Relaxed surfaces of BaPt2Al (P63/mmc)

Miller indices refer to the conventional cell with roughly a = 4.3 Å, c = 11.5 Å. A slab's termination, or an adsorbate's site, needn't be the most stable one. Unless it was free, the lattice is the bulk crystal's, which may come from another functional.

A (11-20) slab (8 Al, 8 Ba and 16 Pt atoms), relaxed in RPBE:
32
Lattice="7.6808 0 0 0 11.6016 0 0 0 22.4518" pbc="T T F"
Ba 2.704 2.9 7.698
Ba 4.977 8.701 7.698
Pt 5.167 0.328 7.939
Pt 5.167 5.473 7.939
Pt 2.514 6.129 7.939
Pt 2.514 11.273 7.939
Al 0 0 8.16
Al 0 5.801 8.16
Ba 6.392 2.9 10.008
Ba 1.289 8.701 10.008
Al 3.84 0 10.131
Al 3.84 5.801 10.131
Pt 1.276 0.709 10.213
Pt 1.276 5.092 10.213
Pt 6.405 6.51 10.213
Pt 6.405 10.893 10.213
Pt 5.117 0.709 12.239
Pt 5.117 5.092 12.239
Pt 2.564 6.51 12.239
Pt 2.564 10.893 12.239
Al 0 0 12.321
Al 0 5.801 12.321
Ba 2.552 2.9 12.444
Ba 5.129 8.701 12.444
Al 3.84 0 14.292
Al 3.84 5.801 14.292
Pt 1.326 0.328 14.513
Pt 1.326 5.473 14.513
Pt 6.355 6.129 14.513
Pt 6.355 11.273 14.513
Ba 6.544 2.9 14.753
Ba 1.137 8.701 14.753

A (11-20) slab with CO added as an adsorbate (8 Al, 8 Ba, 1 C, 1 O and 16 Pt atoms), relaxed in RPBE with the first 16 atoms held:
34
Lattice="7.6808 0 0 0 11.6016 0 0 0 22.4518" pbc="T T F"
Ba 2.704 2.9 6.448
Ba 4.977 8.701 6.448
Pt 5.167 0.328 6.689
Pt 5.167 5.473 6.689
Pt 2.514 6.129 6.689
Pt 2.514 11.273 6.689
Al 0 0 6.91
Al 0 5.801 6.91
Ba 6.392 2.9 8.758
Ba 1.289 8.701 8.758
Al 3.84 0 8.881
Al 3.84 5.801 8.881
Pt 1.276 0.709 8.963
Pt 1.276 5.092 8.963
Pt 6.405 6.51 8.963
Pt 6.405 10.893 8.963
Pt 5.128 0.641 11.035
Pt 5.113 5.072 10.984
Pt 2.568 6.53 10.984
Pt 2.553 10.96 11.035
Al 0 0 11.08
Al 0 5.801 11.065
Ba 2.558 2.928 11.199
Ba 5.123 8.674 11.199
Al 3.84 5.801 13.047
Al 3.84 0 13.125
Pt 1.334 5.409 13.23
Pt 6.346 6.193 13.23
Pt 1.359 0.185 13.371
Pt 6.322 11.417 13.371
Ba 6.506 3.04 13.563
Ba 1.175 8.562 13.563
C 0 0 14.878
O 0 0 16.077

A (11-20) slab with CO added as an adsorbate (8 Al, 8 Ba, 1 C, 1 O and 16 Pt atoms), relaxed in RPBE with the first 16 atoms held:
34
Lattice="7.6808 0 0 0 11.6016 0 0 0 22.4518" pbc="T T F"
Ba 2.704 2.9 6.448
Ba 4.977 8.701 6.448
Pt 5.167 0.328 6.689
Pt 5.167 5.473 6.689
Pt 2.514 6.129 6.689
Pt 2.514 11.273 6.689
Al 0 0 6.91
Al 0 5.801 6.91
Ba 6.392 2.9 8.758
Ba 1.289 8.701 8.758
Al 3.84 0 8.881
Al 3.84 5.801 8.881
Pt 1.276 0.709 8.963
Pt 1.276 5.092 8.963
Pt 6.405 6.51 8.963
Pt 6.405 10.893 8.963
Pt 5.125 0.642 11.037
Pt 5.119 5.072 10.981
Pt 2.574 6.526 10.988
Pt 2.552 10.962 11.031
Al 7.673 0.002 11.076
Al 0.008 5.802 11.068
Ba 2.567 2.933 11.187
Ba 5.136 8.677 11.214
Al 3.852 5.787 13.048
Al 3.826 0.007 13.125
Pt 1.349 5.392 13.233
Pt 6.359 6.162 13.236
Pt 1.341 0.182 13.357
Pt 6.302 11.406 13.371
Ba 6.529 3.005 13.564
Ba 1.201 8.512 13.643
C 0.01 11.264 14.823
O 0.155 10.797 15.925

A (11-20) slab with CO added as an adsorbate (8 Al, 8 Ba, 1 C, 1 O and 16 Pt atoms), relaxed in RPBE with the first 16 atoms held:
34
Lattice="7.6808 0 0 0 11.6016 0 0 0 22.4518" pbc="T T F"
Ba 2.704 2.9 6.448
Ba 4.977 8.701 6.448
Pt 5.167 0.328 6.689
Pt 5.167 5.473 6.689
Pt 2.514 6.129 6.689
Pt 2.514 11.273 6.689
Al 0 0 6.91
Al 0 5.801 6.91
Ba 6.392 2.9 8.758
Ba 1.289 8.701 8.758
Al 3.84 0 8.881
Al 3.84 5.801 8.881
Pt 1.276 0.709 8.963
Pt 1.276 5.092 8.963
Pt 6.405 6.51 8.963
Pt 6.405 10.893 8.963
Pt 5.123 0.708 10.992
Pt 5.109 5.08 10.983
Pt 2.569 6.522 10.994
Al 0.001 5.786 11.068
Pt 2.49 11.052 11.123
Al 7.661 11.587 11.069
Ba 2.576 2.938 11.173
Ba 5.134 8.68 11.199
Al 3.838 5.783 13.062
Al 4.006 11.513 13.076
Pt 1.337 5.394 13.234
Pt 6.349 6.103 13.247
Pt 6.47 11.186 13.247
Pt 1.535 0.248 13.519
Ba 6.5 2.904 13.467
Ba 1.116 8.551 13.571
C 1.338 0.899 15.254
O 1.251 1.291 16.354
